Relaxed crystal structures

CoO2H (R-3m), relaxed in r2SCAN+rVV10:
{"group": "R-3m", "cell": {"a": 2.839, "c": 12.91}, "sites": [["Co", "3a", 0, 0, 0], ["H", "3b", 0, 0, 0.5], ["O", "6c", 0, 0, 0.4073]]}

AgCoO2 (R-3m), relaxed in r2SCAN+rVV10:
{"group": "R-3m", "cell": {"a": 2.847, "c": 18.38}, "sites": [["Ag", "3a", 0, 0, 0], ["Co", "3b", 0, 0, 0.5], ["O", "6c", 0, 0, 0.1146]]}

K2CoIrS4 (P2/m), relaxed in r2SCAN+rVV10:
{"group": "P2/m", "cell": {"a": 6.217, "b": 3.601, "c": 7.081, "beta": 107.07}, "sites": [["Co", "1a", 0, 0, 0], ["Ir", "1e", 0.5, 0.5, 0], ["K", "1f", 0, 0.5, 0.5], ["K", "1g", 0.5, 0, 0.5], ["S", "2m", 0.7313, 0, 0.1668], ["S", "2n", 0.2139, 0.5, 0.1659]]}

CoRhO2(OH)2 (C2/m), relaxed in r2SCAN+rVV10:
{"group": "C2/m", "cell": {"a": 8.867, "b": 2.964, "c": 5.173, "beta": 100.98}, "sites": [["Co", "2a", 0, 0, 0], ["Rh", "2d", 0, 0.5, 0.5], ["O", "4i", 0.1128, 0, 0.7231], ["O", "4i", 0.6092, 0, 0.1872], ["H", "4i", 0.2645, 0, 0.774]]}

RbCoO2 (R-3m), relaxed in r2SCAN+rVV10:
{"group": "R-3m", "cell": {"a": 3.012, "c": 18.041}, "sites": [["Rb", "3a", 0, 0, 0], ["Co", "3b", 0, 0, 0.5], ["O", "6c", 0, 0, 0.2179]]}

Na2CoIrS4 (P2/m), relaxed in r2SCAN+rVV10:
{"group": "P2/m", "cell": {"a": 6.113, "b": 3.536, "c": 6.532, "beta": 108.18}, "sites": [["Co", "1a", 0, 0, 0], ["Ir", "1e", 0.5, 0.5, 0], ["Na", "1f", 0, 0.5, 0.5], ["Na", "1g", 0.5, 0, 0.5], ["S", "2m", 0.7391, 0, 0.1884], ["S", "2n", 0.2201, 0.5, 0.1865]]}

K2CoIrS4 (P2/m), relaxed in r2SCAN+rVV10:
{"group": "P2/m", "cell": {"a": 6.18, "b": 3.577, "c": 6.941, "beta": 89.84}, "sites": [["Co", "1a", 0, 0, 0], ["Ir", "1e", 0.5, 0.5, 0], ["K", "1c", 0, 0, 0.5], ["K", "1h", 0.5, 0.5, 0.5], ["S", "2m", 0.6752, 0, 0.1655], ["S", "2n", 0.1578, 0.5, 0.1641]]}

K2CoIrS4 (C2/m), no spin, relaxed in r2SCAN+rVV10:
{"group": "C2/m", "cell": {"a": 15.182, "b": 3.576, "c": 6.179, "beta": 113.89}, "sites": [["Co", "2a", 0, 0, 0], ["Ir", "2d", 0, 0.5, 0.5], ["K", "4i", 0.2525, 0, 0.2547], ["S", "4i", 0.0827, 0, 0.7589], ["S", "4i", 0.5822, 0, 0.2395]]}

CoRhO2(OH)2 (Pm), relaxed in r2SCAN+rVV10:
{"group": "Pm", "cell": {"a": 4.789, "b": 2.948, "c": 4.228, "beta": 89.9}, "sites": [["Co", "1a", 0, 0, 0], ["Rh", "1b", 0.4985, 0.5, 0.5142], ["O", "1a", 0.3426, 0, 0.2328], ["O", "1a", 0.6522, 0, 0.7841], ["O", "1b", 0.8652, 0.5, 0.2587], ["O", "1b", 0.132, 0.5, 0.7529], ["H", "1a", 0.4846, 0, 0.0315], ["H", "1b", 0.9876, 0.5, 0.4678]]}

CoRhO2(OH)2 (Cm), relaxed in r2SCAN+rVV10:
{"group": "Cm", "cell": {"a": 11.898, "b": 2.943, "c": 3.92, "beta": 90.31}, "sites": [["Rh", "2a", 0.3236, 0, 0.75], ["Co", "2a", 0.6825, 0, 0.2508], ["O", "2a", 0.2887, 0, 0.2483], ["O", "2a", 0.7071, 0, 0.7467], ["O", "2a", 0.0808, 0, 0.2422], ["O", "2a", 0.9403, 0, 0.7371], ["H", "2a", 0.0291, 0, 0.4448], ["H", "2a", 0.991, 0, 0.9423]]}

CoRhO2(OH)2 (Cm), no spin, relaxed in r2SCAN+rVV10:
{"group": "Cm", "cell": {"a": 8.912, "b": 2.958, "c": 5.177, "beta": 100.76}, "sites": [["Co", "2a", 0, 0, 0], ["Rh", "2a", 0.5005, 0, 0.4997], ["O", "2a", 0.1149, 0, 0.7241], ["O", "2a", 0.6097, 0, 0.1864], ["O", "2a", 0.8896, 0, 0.2793], ["O", "2a", 0.3928, 0, 0.8123], ["H", "2a", 0.2391, 0, 0.7651], ["H", "2a", 0.7309, 0, 0.225]]}

Na2CoIrS4 (C2/m), relaxed in r2SCAN+rVV10:
{"group": "C2/m", "cell": {"a": 13.949, "b": 3.527, "c": 6.098, "beta": 115.82}, "sites": [["Co", "2a", 0, 0, 0], ["Ir", "2d", 0, 0.5, 0.5], ["Na", "4i", 0.2518, 0, 0.2537], ["S", "4i", 0.0936, 0, 0.7701], ["S", "4i", 0.5926, 0, 0.2497]]}

Na2CoIrS4 (P-3m1), relaxed in r2SCAN+rVV10:
{"group": "P-3m1", "cell": {"a": 3.527, "c": 12.566}, "sites": [["Co", "1a", 0, 0, 0], ["Ir", "1b", 0, 0, 0.5], ["Na", "2c", 0, 0, 0.246], ["S", "2d", "1/3", "2/3", 0.0896], ["S", "2d", "1/3", "2/3", 0.597]]}

Na2CoIrS4 (R-3m), relaxed in r2SCAN+rVV10:
{"group": "R-3m", "cell": {"a": 3.536, "c": 37.288}, "sites": [["Co", "3a", 0, 0, 0], ["Ir", "3b", 0, 0, 0.5], ["Na", "6c", 0, 0, 0.2514], ["S", "6c", 0, 0, 0.1341], ["S", "6c", 0, 0, 0.3634]]}
